Relaxed structures: Mg2AgAlS4

Films of Mg2AgAlS4 with (100) faces were cut to different thicknesses. Each has the bulk's composition, and bare surfaces. Indices refer to the conventional cell of the ordered crystal (I-42m). On the tetragonal axes of the simpler crystal in which Al and Ag aren't told apart, (100) is of the type {110}. The in-plane lattice was held at the bulk's, and all atoms relaxed.

The (100) surface of Mg2AgAlS4 (I-42m), 5.7 Å film, relaxed in HSE06:
16
Lattice="5.7261 0 0 0 10.7611 0 0 0 18.4353" pbc="T T F"
S 4.131 1.32 6.354
S 1.595 9.441 6.354
Al 2.863 0 7.514
Mg 5.526 2.217 7.922
Mg 0.2 8.544 7.922
Ag 2.863 5.381 8.438
S 1.75 1.37 9.124
S 3.976 9.391 9.124
S 4.613 4.01 9.312
S 1.113 6.751 9.312
Ag 0 0 9.997
Mg 2.663 3.164 10.514
Mg 3.063 7.597 10.514
Al 0 5.381 10.921
S 1.268 4.061 12.082
S 4.458 6.7 12.082

The (100) surface of Mg2AgAlS4 (I-42m), 5.7 Å film, relaxed in PBEsol:
16
Lattice="5.6618 0 0 0 10.7876 0 0 0 18.4353" pbc="T T F"
S 4.1 1.306 6.307
S 1.562 9.482 6.307
Al 2.831 0 7.493
Mg 5.476 2.228 7.885
Mg 0.185 8.56 7.885
Ag 2.831 5.394 8.64
S 1.759 1.384 9.118
S 3.903 9.404 9.118
S 4.59 4.01 9.317
S 1.072 6.778 9.317
Ag 0 0 9.795
Mg 2.646 3.166 10.55
Mg 3.016 7.621 10.55
Al 0 5.394 10.943
S 1.269 4.088 12.128
S 4.393 6.699 12.128

The (100) surface of Mg2AgAlS4 (I-42m), 5.7 Å film, relaxed in r2SCAN:
16
Lattice="5.716 0 0 0 10.7553 0 0 0 18.4353" pbc="T T F"
S 4.135 1.317 6.334
S 1.581 9.438 6.334
Al 2.858 0 7.489
Mg 5.527 2.238 7.896
Mg 0.189 8.517 7.896
Ag 2.858 5.378 8.559
S 1.763 1.384 9.1
S 3.953 9.371 9.1
S 4.621 3.993 9.335
S 1.095 6.762 9.335
Ag 0 0 9.876
Mg 2.669 3.14 10.54
Mg 3.047 7.616 10.54
Al 0 5.378 10.947
S 1.277 4.061 12.101
S 4.439 6.695 12.101

The (100) surface of Mg2AgAlS4 (I-42m), 5.7 Å film, relaxed in r2SCAN+rVV10:
16
Lattice="5.7 0 0 0 10.7151 0 0 0 18.4353" pbc="T T F"
S 4.127 1.312 6.33
S 1.573 9.403 6.33
Al 2.85 0 7.49
Mg 5.525 2.234 7.885
Mg 0.175 8.481 7.885
Ag 2.85 5.358 8.573
S 1.766 1.382 9.101
S 3.934 9.333 9.101
S 4.616 3.975 9.334
S 1.084 6.74 9.334
Ag 0 0 9.862
Mg 2.675 3.123 10.551
Mg 3.025 7.592 10.551
Al 0 5.358 10.946
S 1.277 4.046 12.105
S 4.423 6.67 12.105

The (100) surface of Mg2AgAlS4 (I-42m), 8.5 Å film, relaxed in HSE06:
24
Lattice="5.7261 0 0 0 10.7611 0 0 0 21.2663" pbc="T T F"
S 4 1.437 6.29
S 1.726 9.324 6.29
Al 2.863 0 7.464
Mg 5.482 2.117 7.871
Mg 0.244 8.644 7.871
Ag 2.863 5.381 8.504
S 1.617 1.254 9.044
S 4.109 9.507 9.044
S 4.551 3.945 9.334
S 1.176 6.816 9.334
Ag 0 0 10.633
Mg 2.863 2.576 10.633
Al 0 5.381 10.633
Mg 2.863 8.185 10.633
S 1.176 3.945 11.932
S 4.551 6.816 11.932
S 4.109 1.254 12.222
S 1.617 9.507 12.222
Ag 2.863 5.381 12.762
Mg 0.244 2.117 13.395
Mg 5.482 8.644 13.395
Al 2.863 0 13.803
S 1.726 1.437 14.976
S 4 9.324 14.976

The (100) surface of Mg2AgAlS4 (I-42m), 8.5 Å film, relaxed in PBEsol:
24
Lattice="5.6618 0 0 0 10.7876 0 0 0 21.2663" pbc="T T F"
S 3.926 1.445 6.269
S 1.736 9.343 6.269
Al 2.831 0 7.481
Mg 5.436 2.096 7.838
Mg 0.225 8.691 7.838
Ag 2.831 5.394 8.77
S 1.586 1.226 9.077
S 4.075 9.561 9.077
S 4.527 3.929 9.318
S 1.135 6.858 9.318
Ag 0 0 10.633
Mg 2.831 2.584 10.633
Al 0 5.394 10.633
Mg 2.831 8.203 10.633
S 1.135 3.929 11.948
S 4.527 6.858 11.948
S 4.075 1.226 12.19
S 1.586 9.561 12.19
Ag 2.831 5.394 12.496
Mg 0.225 2.096 13.428
Mg 5.436 8.691 13.428
Al 2.831 0 13.785
S 1.736 1.445 14.997
S 3.926 9.343 14.997

The (100) surface of Mg2AgAlS4 (I-42m), 8.5 Å film, relaxed in r2SCAN:
24
Lattice="5.716 0 0 0 10.7553 0 0 0 21.2663" pbc="T T F"
S 3.991 1.435 6.28
S 1.725 9.32 6.28
Al 2.858 0 7.461
Mg 5.488 2.125 7.843
Mg 0.228 8.63 7.843
Ag 2.858 5.378 8.616
S 1.611 1.25 9.044
S 4.105 9.505 9.044
S 4.557 3.929 9.332
S 1.159 6.827 9.332
Ag 0 0 10.633
Mg 2.858 2.566 10.633
Al 0 5.378 10.633
Mg 2.858 8.19 10.633
S 1.159 3.929 11.934
S 4.557 6.827 11.934
S 4.105 1.25 12.222
S 1.611 9.505 12.222
Ag 2.858 5.378 12.651
Mg 0.228 2.125 13.423
Mg 5.488 8.63 13.423
Al 2.858 0 13.805
S 1.725 1.435 14.987
S 3.991 9.32 14.987

The (100) surface of Mg2AgAlS4 (I-42m), 8.5 Å film, relaxed in r2SCAN+rVV10:
24
Lattice="5.7 0 0 0 10.7151 0 0 0 21.2663" pbc="T T F"
S 3.972 1.439 6.278
S 1.728 9.277 6.278
Al 2.85 0 7.465
Mg 5.481 2.122 7.832
Mg 0.219 8.593 7.832
Ag 2.85 5.358 8.635
S 1.605 1.242 9.047
S 4.095 9.473 9.047
S 4.548 3.908 9.333
S 1.152 6.808 9.333
Ag 0 0 10.633
Mg 2.85 2.555 10.633
Al 0 5.358 10.633
Mg 2.85 8.16 10.633
S 1.152 3.908 11.934
S 4.548 6.808 11.934
S 4.095 1.242 12.219
S 1.605 9.473 12.219
Ag 2.85 5.358 12.631
Mg 0.219 2.122 13.434
Mg 5.481 8.593 13.434
Al 2.85 0 13.801
S 1.728 1.439 14.988
S 3.972 9.277 14.988

The (100) surface of Mg2AgAlS4 (I-42m), 11.3 Å film, relaxed in HSE06:
32
Lattice="5.7261 0 0 0 10.7611 0 0 0 24.0972" pbc="T T F"
S 4.027 1.41 6.274
S 1.699 9.352 6.274
Al 2.863 0 7.451
Mg 5.505 2.126 7.844
Mg 0.221 8.636 7.844
Ag 2.863 5.381 8.565
S 1.642 1.27 9.036
S 4.085 9.491 9.036
S 4.587 3.937 9.312
S 1.139 6.825 9.312
Ag 0 0 10.53
Mg 2.873 2.632 10.606
Mg 2.853 8.129 10.606
Al 0 5.381 10.65
S 1.344 4.073 11.896
S 4.382 6.688 11.896
S 4.207 1.307 12.201
S 1.519 9.454 12.201
Al 2.863 0 13.447
Mg 0.01 2.748 13.492
Mg 5.716 8.013 13.492
Ag 2.863 5.381 13.567
S 1.724 1.444 14.785
S 4.002 9.317 14.785
S 4.505 4.111 15.061
S 1.221 6.65 15.061
Ag 0 0 15.532
Mg 2.642 3.255 16.253
Mg 3.084 7.506 16.253
Al 0 5.381 16.646
S 1.164 3.971 17.823
S 4.562 6.79 17.823

The (100) surface of Mg2AgAlS4 (I-42m), 11.3 Å film, relaxed in PBEsol:
32
Lattice="5.6618 0 0 0 10.7876 0 0 0 24.0972" pbc="T T F"
S 3.965 1.418 6.267
S 1.697 9.369 6.267
Al 2.831 0 7.47
Mg 5.445 2.113 7.848
Mg 0.217 8.675 7.848
Ag 2.831 5.394 8.814
S 1.621 1.254 9.073
S 4.041 9.534 9.073
S 4.561 3.936 9.329
S 1.1 6.852 9.329
Ag 0 0 10.509
Mg 2.845 2.644 10.618
Mg 2.817 8.143 10.618
Al 0 5.394 10.69
S 1.367 4.106 11.937
S 4.295 6.682 11.937
S 4.198 1.288 12.16
S 1.464 9.5 12.16
Al 2.831 0 13.407
Mg 0.014 2.75 13.479
Mg 5.648 8.038 13.479
Ag 2.831 5.394 13.589
S 1.73 1.458 14.768
S 3.931 9.329 14.768
S 4.452 4.14 15.024
S 1.21 6.648 15.024
Ag 0 0 15.283
Mg 2.614 3.281 16.249
Mg 3.048 7.506 16.249
Al 0 5.394 16.627
S 1.134 3.976 17.83
S 4.528 6.812 17.83

The (100) surface of Mg2AgAlS4 (I-42m), 11.3 Å film, relaxed in r2SCAN:
32
Lattice="5.716 0 0 0 10.7553 0 0 0 24.0972" pbc="T T F"
S 4.026 1.403 6.267
S 1.69 9.353 6.267
Al 2.858 0 7.449
Mg 5.509 2.137 7.825
Mg 0.207 8.618 7.825
Ag 2.858 5.378 8.667
S 1.644 1.276 9.036
S 4.072 9.479 9.036
S 4.595 3.926 9.317
S 1.121 6.829 9.317
Ag 0 0 10.501
Mg 2.875 2.63 10.609
Mg 2.841 8.125 10.609
Al 0 5.378 10.662
S 1.355 4.08 11.905
S 4.361 6.675 11.905
S 4.213 1.298 12.192
S 1.503 9.458 12.192
Al 2.858 0 13.435
Mg 0.017 2.748 13.488
Mg 5.699 8.008 13.488
Ag 2.858 5.378 13.596
S 1.737 1.451 14.78
S 3.979 9.304 14.78
S 4.502 4.101 15.061
S 1.214 6.654 15.061
Ag 0 0 15.43
Mg 2.651 3.24 16.272
Mg 3.065 7.515 16.272
Al 0 5.378 16.649
S 1.168 3.975 17.83
S 4.548 6.78 17.83

The (100) surface of Mg2AgAlS4 (I-42m), 11.3 Å film, relaxed in r2SCAN+rVV10:
32
Lattice="5.7 0 0 0 10.7151 0 0 0 24.0972" pbc="T T F"
S 4.008 1.405 6.272
S 1.692 9.31 6.272
Al 2.85 0 7.459
Mg 5.504 2.133 7.82
Mg 0.196 8.582 7.82
Ag 2.85 5.358 8.69
S 1.639 1.269 9.046
S 4.061 9.446 9.046
S 4.588 3.907 9.32
S 1.112 6.808 9.32
Ag 0 0 10.507
Mg 2.873 2.619 10.612
Mg 2.827 8.096 10.612
Al 0 5.358 10.667
S 1.359 4.066 11.907
S 4.341 6.649 11.907
S 4.209 1.292 12.19
S 1.491 9.423 12.19
Al 2.85 0 13.43
Mg 0.023 2.739 13.485
Mg 5.677 7.977 13.485
Ag 2.85 5.358 13.591
S 1.738 1.451 14.777
S 3.962 9.264 14.777
S 4.489 4.088 15.052
S 1.211 6.627 15.052
Ag 0 0 15.408
Mg 2.654 3.224 16.277
Mg 3.046 7.491 16.277
Al 0 5.358 16.638
S 1.158 3.952 17.825
S 4.542 6.763 17.825

The (100) surface of Mg2AgAlS4 (I-42m), 14.2 Å film, relaxed in HSE06:
40
Lattice="5.7261 0 0 0 10.7611 0 0 0 26.9281" pbc="T T F"
S 4.011 1.423 6.261
S 1.715 9.339 6.261
Al 2.863 0 7.439
Mg 5.498 2.12 7.83
Mg 0.229 8.641 7.83
Ag 2.863 5.381 8.525
S 1.625 1.255 9.024
S 4.101 9.506 9.024
S 4.58 3.939 9.291
S 1.146 6.822 9.291
Ag 0 0 10.573
Mg 2.855 2.634 10.577
Al 0 5.381 10.622
Mg 2.871 8.127 10.577
S 1.32 4.065 11.882
S 4.406 6.696 11.882
S 4.164 1.329 12.181
S 1.562 9.432 12.181
Al 2.863 0 13.464
Mg 0 2.702 13.464
Ag 2.863 5.381 13.464
Mg 0 8.059 13.464
S 1.562 1.329 14.747
S 4.164 9.432 14.747
S 4.406 4.065 15.046
S 1.32 6.696 15.046
Al 0 5.381 16.306
Ag 0 0 16.355
Mg 2.871 2.634 16.351
Mg 2.855 8.127 16.351
S 1.146 3.939 17.637
S 4.58 6.822 17.637
S 4.101 1.255 17.904
S 1.625 9.506 17.904
Ag 2.863 5.381 18.403
Mg 0.229 2.12 19.099
Mg 5.498 8.641 19.099
Al 2.863 0 19.489
S 1.715 1.423 20.668
S 4.011 9.339 20.668

The (100) surface of Mg2AgAlS4 (I-42m), 14.2 Å film, relaxed in PBEsol:
40
Lattice="5.6618 0 0 0 10.7876 0 0 0 26.9281" pbc="T T F"
S 3.936 1.438 6.274
S 1.726 9.349 6.274
Al 2.831 0 7.482
Mg 5.443 2.108 7.839
Mg 0.218 8.68 7.839
Ag 2.831 5.394 8.79
S 1.594 1.23 9.083
S 4.067 9.558 9.083
S 4.554 3.935 9.316
S 1.108 6.853 9.316
Ag 0 0 10.596
Mg 2.827 2.639 10.599
Mg 2.834 8.149 10.599
Al 0 5.394 10.668
S 1.335 4.088 11.926
S 4.327 6.7 11.926
S 4.141 1.311 12.168
S 1.52 9.477 12.168
Al 2.831 0 13.464
Mg 0 2.704 13.464
Ag 2.831 5.394 13.464
Mg 0 8.084 13.464
S 1.52 1.311 14.76
S 4.141 9.477 14.76
S 4.327 4.088 15.002
S 1.335 6.7 15.002
Ag 0 0 16.332
Mg 2.834 2.639 16.329
Al 0 5.394 16.261
Mg 2.827 8.149 16.329
S 1.108 3.935 17.612
S 4.554 6.853 17.612
S 4.067 1.23 17.845
S 1.594 9.558 17.845
Ag 2.831 5.394 18.138
Mg 0.218 2.108 19.089
Mg 5.443 8.68 19.089
Al 2.831 0 19.446
S 1.726 1.438 20.654
S 3.936 9.349 20.654

The (100) surface of Mg2AgAlS4 (I-42m), 14.2 Å film, relaxed in r2SCAN:
40
Lattice="5.716 0 0 0 10.7553 0 0 0 26.9281" pbc="T T F"
S 4.003 1.421 6.257
S 1.713 9.334 6.257
Al 2.858 0 7.44
Mg 5.502 2.132 7.81
Mg 0.214 8.623 7.81
Ag 2.858 5.378 8.628
S 1.622 1.256 9.027
S 4.094 9.499 9.027
S 4.587 3.928 9.296
S 1.13 6.827 9.296
Ag 0 0 10.563
Mg 2.854 2.628 10.579
Al 0 5.378 10.633
Mg 2.862 8.127 10.579
S 1.325 4.064 11.89
S 4.391 6.691 11.89
S 4.162 1.322 12.177
S 1.554 9.433 12.177
Al 2.858 0 13.464
Mg 0 2.698 13.464
Ag 2.858 5.378 13.464
Mg 0 8.057 13.464
S 1.554 1.322 14.751
S 4.162 9.433 14.751
S 4.391 4.064 15.039
S 1.325 6.691 15.039
Mg 2.862 2.628 16.349
Al 0 5.378 16.295
Mg 2.854 8.127 16.349
Ag 0 0 16.365
S 1.13 3.928 17.632
S 4.587 6.827 17.632
S 4.094 1.256 17.901
S 1.622 9.499 17.901
Ag 2.858 5.378 18.3
Mg 0.214 2.132 19.118
Mg 5.502 8.623 19.118
Al 2.858 0 19.488
S 1.713 1.421 20.672
S 4.003 9.334 20.672

The (100) surface of Mg2AgAlS4 (I-42m), 14.2 Å film, relaxed in r2SCAN+rVV10:
40
Lattice="5.7 0 0 0 10.7151 0 0 0 26.9281" pbc="T T F"
S 3.982 1.426 6.266
S 1.718 9.289 6.266
Al 2.85 0 7.455
Mg 5.496 2.129 7.807
Mg 0.204 8.586 7.807
Ag 2.85 5.358 8.655
S 1.614 1.247 9.041
S 4.086 9.468 9.041
S 4.58 3.908 9.303
S 1.12 6.807 9.303
Ag 0 0 10.579
Mg 2.849 2.618 10.583
Al 0 5.358 10.643
Mg 2.851 8.097 10.583
S 1.327 4.049 11.896
S 4.373 6.667 11.896
S 4.154 1.318 12.179
S 1.546 9.397 12.179
Al 2.85 0 13.464
Mg 0 2.691 13.464
Ag 2.85 5.358 13.464
Mg 0 8.024 13.464
S 1.546 1.318 14.749
S 4.154 9.397 14.749
S 4.373 4.049 15.032
S 1.327 6.667 15.032
Ag 0 0 16.35
Mg 2.851 2.618 16.345
Al 0 5.358 16.286
Mg 2.849 8.097 16.345
S 1.12 3.908 17.625
S 4.58 6.807 17.625
S 4.086 1.247 17.887
S 1.614 9.468 17.887
Ag 2.85 5.358 18.273
Mg 0.204 2.129 19.121
Mg 5.496 8.586 19.121
Al 2.85 0 19.473
S 1.718 1.426 20.663
S 3.982 9.289 20.663
